Relaxed surfaces of B2O3 (P3121)

Miller indices refer to the conventional cell with roughly a = 4.3 Å, c = 8.4 Å. A slab's termination, or an adsorbate's site, needn't be the most stable one. Unless it was free, the lattice is the bulk crystal's, which may come from another functional.

A (10-10) slab (18 B and 27 O atoms), relaxed in r2SCAN with the first 19 atoms held:
45
Lattice="4.3448 0 0 0 8.3928 0 0 0 24.7305" pbc="T T F"
O 4.232 3.877 10.291
O 2.52 0 10.353
B 3.535 7.481 10.382
B 0.945 4.683 10.615
B 2.038 0.912 11.246
O 0.675 1.079 11.264
O 3.783 6.675 11.46
O 1.611 4.516 11.805
O 2.847 1.718 12
B 4.21 1.886 12.018
B 3.117 6.507 12.649
O 0.347 2.798 12.912
B 1.362 3.709 12.882
O 2.059 7.314 12.973
O 3.65 5.595 13.514
O 0.347 0 14.115
O 2.059 3.877 14.054
B 1.362 7.481 14.145
B 3.117 4.683 14.378
O 3.585 1.725 6.583
O 1.418 2.564 6.8
B 0.524 1.577 7.024
B 2.673 2.394 7.31
O 1.324 6.587 7.616
O 0.931 0.507 7.742
O 4.332 4.667 8.048
B 0.691 7.655 8.187
B 0.974 5.532 8.421
O 2.941 2.852 8.591
B 3.824 3.802 8.978
O 4.222 7.314 9.231
O 1.605 5.388 9.644
B 3.893 0.153 15.213
O 2.799 0.97 15.153
O 1.566 6.693 15.239
O 3.703 4.432 15.602
B 0.619 6.733 16.243
B 2.256 1.486 16.298
O 3.98 7.66 16.262
O 0.891 1.487 16.431
B 0.114 4.58 16.745
B 0.017 2.293 17.115
O 0.628 5.757 17.173
O 3.053 1.937 17.298
O 0.419 3.513 17.526
